Relaxed structures: NaAlSnTeSe3

Hydrostatic pressure was applied to NaAlSnTeSe3. The atoms and the lattice relaxed at each pressure.

NaAlSnTeSe3 (P1), relaxed in optB86b-vdW (VASP):
7
Lattice="-3.5178 3.2724 4.9571 3.2932 -3.2289 4.7782 3.5066 3.2161 -4.9296" pbc="T T T"
Te 5.032 1.694 -1.622
Se 1.779 4.755 -1.518
Sn 3.347 3.281 -0.107
Na 0.085 6.301 0.259
Se 1.91 1.736 1.374
Al 3.39 0.079 2.307
Se 1.255 1.619 6.312

NaAlSnTeSe3 (P1), at 2 GPa, relaxed in r2SCAN (our DFT code):
7
Lattice="-3.4794 3.2644 4.7866 3.2567 -3.1967 4.5952 3.4565 3.1707 -4.7433" pbc="T T T"
Te 4.966 1.663 -1.538
Se 1.762 4.714 -1.474
Sn 3.295 3.252 -0.093
Na 0.087 6.232 0.265
Se 1.863 1.72 1.33
Al 3.341 0.081 2.22
Se 1.233 1.628 6.086

NaAlSnTeSe3 (P1), at 2 GPa, relaxed in PBEsol (our DFT code):
7
Lattice="-3.5104 3.3457 4.5464 3.3334 -3.2533 4.3836 3.3626 3.0964 -4.4913" pbc="T T T"
Te 4.83 1.516 -1.465
Sn 3.216 3.197 -0.06
Na -0.029 6.269 0.132
Se 1.8 1.686 1.407
Al 3.346 0.011 2.131
Se -1.628 1.618 3.049
Se 1.266 1.611 5.891

NaAlSnTeSe3 (P1), at 2 GPa, relaxed in optB86b-vdW (VASP):
7
Lattice="-3.5367 3.368 4.5723 3.346 -3.2717 4.3973 3.3791 3.1045 -4.5148" pbc="T T T"
Te 4.861 1.504 -1.465
Sn 3.227 3.206 -0.069
Na -0.037 6.281 0.133
Se 1.786 1.684 1.401
Al 3.356 0.015 2.138
Se -1.639 1.648 3.062
Se 1.263 1.629 5.921

NaAlSnTeSe3 (P1), at 4 GPa, relaxed in r2SCAN (our DFT code):
7
Lattice="-3.514 3.3519 4.4875 3.317 -3.2545 4.3054 3.3511 3.0814 -4.4285" pbc="T T T"
Te 4.826 1.505 -1.423
Sn 3.197 3.183 -0.068
Na -0.044 6.239 0.128
Se 1.778 1.666 1.358
Al 3.323 0.012 2.089
Se -1.632 1.626 3.016
Se 1.234 1.629 5.792

NaAlSnTeSe3 (P1), at 4 GPa, relaxed in PBEsol (our DFT code):
7
Lattice="-3.5687 3.4334 4.2393 3.4624 -3.302 4.1171 3.2212 2.9385 -4.1635" pbc="T T T"
Te 4.665 1.252 -1.327
Se 1.742 1.585 1.466
Al 3.361 -0.097 2.007
Se -1.586 1.722 2.824
Sn -0.111 0.135 4.108
Na -3.435 3.307 4.174
Se 1.287 1.586 5.618

NaAlSnTeSe3 (P1), at 4 GPa, relaxed in optB86b-vdW (VASP):
7
Lattice="-3.6058 3.4523 4.2744 3.4668 -3.3319 4.1354 3.2537 2.9638 -4.2063" pbc="T T T"
Te 4.715 1.264 -1.345
Na -0.229 6.265 0
Se 1.737 1.584 1.444
Al 3.371 -0.092 2.016
Se -1.605 1.745 2.852
Sn -0.126 0.124 4.131
Se 1.27 1.601 5.65

NaAlSnTeSe3 (P1), at 6 GPa, relaxed in r2SCAN (our DFT code):
7
Lattice="-3.5618 3.4197 4.2646 3.4044 -3.3103 4.1038 3.2484 2.9709 -4.1997" pbc="T T T"
Te 4.704 1.317 -1.336
Na -0.197 6.224 0.004
Se 1.734 1.583 1.391
Al 3.329 -0.077 1.994
Se -1.597 1.7 2.861
Sn -0.134 0.114 4.126
Se 1.238 1.602 5.591

NaAlSnTeSe3 (P1), at 6 GPa, relaxed in PBEsol (our DFT code):
7
Lattice="-3.5961 3.4636 4.0361 3.5695 -3.3164 3.9653 3.1174 2.8114 -3.9517" pbc="T T T"
Te 4.568 1.045 -1.226
Se 1.728 1.503 1.499
Al 3.399 -0.17 1.908
Se -1.571 1.798 2.702
Sn -0.067 0.161 3.869
Na -3.469 3.374 3.935
Se 1.323 1.527 5.457

NaAlSnTeSe3 (P1), at 6 GPa, relaxed in optB86b-vdW (VASP):
7
Lattice="-3.6262 3.4793 4.0875 3.553 -3.3422 3.9854 3.1635 2.8528 -4.0089" pbc="T T T"
Te 4.624 1.081 -1.264
Se 1.723 1.518 1.472
Al 3.394 -0.159 1.937
Se -1.593 1.806 2.735
Sn -0.087 0.145 3.91
Na -3.502 3.368 3.979
Se 1.299 1.558 5.488
